Relaxed structures: P-4m2 InGaP2(001) [zincblende (100)] on Fd-3m C(100)

2 cells of InGaP2(001) on 5 of C(100), with [110] along [01-3]; the film is strained by −0.1% and −0.1% in the plane and +0.2% along its normal. The learned potential PET-MAD placed the film on the substrate, for up to three pairs of terminations. DFT then relaxed up to 6 Å on each side of the interface, with the rest of the substrate held and the rest of the film rigid, and the same atoms of each slab alone.

The strained slab of P-4m2 InGaP2(001) [zincblende (100)] alone (8 Ga, 8 In and 16 P atoms), relaxed in r2SCAN+rVV10:
32
Lattice="2.5165 5.0329 0 -5.0329 2.5165 0 0 0 34.56" pbc="T T F"
Ga -1.895 4.399 6.975
P -1.2 2.327 7.06
P -2.583 6.474 7.061
In -3.149 1.885 8.7
In 0.624 3.143 8.7
P -3.78 3.773 10.263
P -0.002 5.032 10.262
Ga -0.634 0.629 11.56
Ga -1.892 4.403 11.56
P -1.263 2.516 12.868
P -2.521 6.291 12.868
In -3.15 1.887 14.419
In 0.624 3.145 14.419
P -3.78 3.774 15.97
P -0.005 5.032 15.97
Ga -0.634 0.629 17.278
Ga -1.892 4.403 17.278
P -1.263 2.516 18.587
P -2.521 6.291 18.587
In -3.15 1.887 20.138
In 0.624 3.145 20.138
P -3.78 3.774 21.688
P -0.005 5.032 21.688
Ga -0.634 0.629 22.997
Ga -1.892 4.403 22.997
P -1.265 2.517 24.293
P -2.519 6.288 24.293
In -3.149 1.885 25.855
In 0.623 3.147 25.85
P -3.589 3.84 27.491
P -0.184 4.971 27.494
Ga -0.626 0.629 27.585

The interface (80 C, 8 Ga, 10 H, 8 In and 16 P atoms), relaxed in r2SCAN+rVV10:
122
Lattice="2.5165 5.0329 0 -5.0329 2.5165 0 0 0 50.4" pbc="T T F"
H -0.246 1.26 6.96
H -2.762 3.776 6.96
H -0.246 3.776 6.96
H -2.762 6.292 6.96
H -0.246 6.293 6.96
H -1.362 1.256 7.725
H -3.878 3.772 7.725
H -1.362 3.772 7.725
H 1.154 3.772 7.725
H -1.362 6.288 7.725
C -2.368 1.259 7.977
C 0.148 1.259 7.977
C -2.368 3.776 7.977
C 0.148 3.776 7.977
C -2.368 6.292 7.977
C -2.522 2.517 8.812
C -0.005 2.517 8.812
C -2.522 5.034 8.812
C -0.005 5.033 8.812
C 2.511 5.034 8.812
C -3.776 2.517 9.711
C -1.26 2.517 9.711
C 1.256 2.517 9.711
C -1.26 5.033 9.711
C 1.256 5.033 9.711
C -1.258 1.258 10.594
C -3.774 3.774 10.594
C -1.258 3.775 10.594
C 1.259 3.775 10.594
C -1.258 6.291 10.594
C -2.517 1.258 11.482
C 0 1.258 11.482
C -2.517 3.774 11.482
C 0 3.774 11.482
C -2.517 6.291 11.482
C 0 0 12.368
C -2.517 2.517 12.368
C 0 2.517 12.368
C -2.517 5.033 12.368
C 0 5.033 12.368
C -3.775 2.517 13.258
C -1.258 2.517 13.258
C 1.258 2.517 13.258
C -1.258 5.033 13.258
C 1.258 5.033 13.258
C -1.258 1.258 14.148
C -3.775 3.775 14.148
C -1.258 3.775 14.148
C 1.258 3.775 14.148
C -1.258 6.291 14.148
C -2.516 1.258 15.037
C 0 1.258 15.037
C -2.517 3.775 15.037
C 0 3.775 15.037
C -2.517 6.291 15.037
C 0 0 15.927
C -2.517 2.517 15.927
C 0 2.517 15.927
C -2.517 5.033 15.927
C 0 5.033 15.927
C -3.775 2.517 16.817
C -1.258 2.517 16.817
C 1.258 2.517 16.817
C -1.258 5.033 16.817
C 1.258 5.033 16.817
C -1.264 1.267 17.711
C -3.773 3.773 17.693
C -1.262 3.774 17.71
C 1.258 3.777 17.702
C -1.26 6.282 17.71
C 0.008 1.277 18.561
C -2.525 3.744 18.606
C -0.004 3.802 18.596
C -2.513 6.27 18.583
C -0.014 6.295 18.635
C 0.004 0.009 19.401
C 0.006 2.566 19.444
C -2.527 4.955 19.485
C -0.005 5.053 19.537
C -2.539 2.509 19.562
C 1.336 5.044 20.335
C -3.881 2.523 20.427
C -1.223 2.523 20.404
C 1.244 2.517 20.359
C -1.313 5.006 20.453
C -0.9 1.257 21.146
C -4.289 3.814 21.237
C 1.627 3.782 21.164
C -1.698 6.293 21.23
C -1.182 3.723 21.319
P 0.271 3.808 22.432
In -2.615 1.379 22.815
P -4.033 4.34 23.083
Ga -2.065 5.171 24.356
Ga -0.8 1.411 24.646
P -1.415 3.37 25.805
P -2.706 7.023 25.796
In -3.332 2.722 27.362
In 0.443 3.98 27.362
P -3.961 4.609 28.913
P -0.187 5.867 28.913
Ga -0.816 1.464 30.221
Ga -2.074 5.238 30.221
P -1.445 3.351 31.53
P -2.703 7.126 31.53
In -3.332 2.722 33.08
In 0.443 3.98 33.08
P -3.961 4.609 34.631
P -0.187 5.867 34.631
Ga -0.816 1.464 35.94
Ga -2.074 5.238 35.94
P -1.445 3.351 37.248
P -2.703 7.126 37.248
In -3.332 2.722 38.799
In 0.443 3.98 38.799
P -3.963 4.623 40.346
P -0.181 5.854 40.345
Ga -0.814 1.464 41.68
Ga -2.07 5.236 41.682
P -1.786 3.236 43.07
P -2.353 7.243 43.073
In 0.451 3.969 43.414

The strained slab of P-4m2 InGaP2(001) [zincblende (100)] alone (8 Ga, 8 In and 16 P atoms), relaxed in r2SCAN+rVV10:
32
Lattice="2.5165 5.0329 0 -5.0329 2.5165 0 0 0 34.56" pbc="T T F"
In -3.307 2.537 6.946
P 0.986 2.256 7.287
P -0.041 5.335 7.286
Ga -0.787 1.274 8.678
Ga -2.044 5.049 8.68
P -1.425 3.158 10.014
P -2.656 6.943 10.014
In -3.299 2.536 11.561
In 0.475 3.794 11.561
P -3.928 4.423 13.112
P -0.154 5.682 13.112
Ga -0.783 1.278 14.421
Ga -2.041 5.053 14.421
P -1.412 3.165 15.729
P -2.67 6.94 15.729
In -3.299 2.536 17.28
In 0.475 3.794 17.28
P -3.928 4.423 18.83
P -0.154 5.682 18.83
Ga -0.783 1.278 20.139
Ga -2.041 5.053 20.139
P -1.412 3.165 21.448
P -2.67 6.94 21.448
In -3.299 2.536 22.998
In 0.475 3.794 22.998
P -3.93 4.437 24.545
P -0.148 5.668 24.545
Ga -0.781 1.278 25.879
Ga -2.037 5.051 25.881
P -1.753 3.05 27.269
P -2.32 7.057 27.273
In 0.484 3.783 27.613
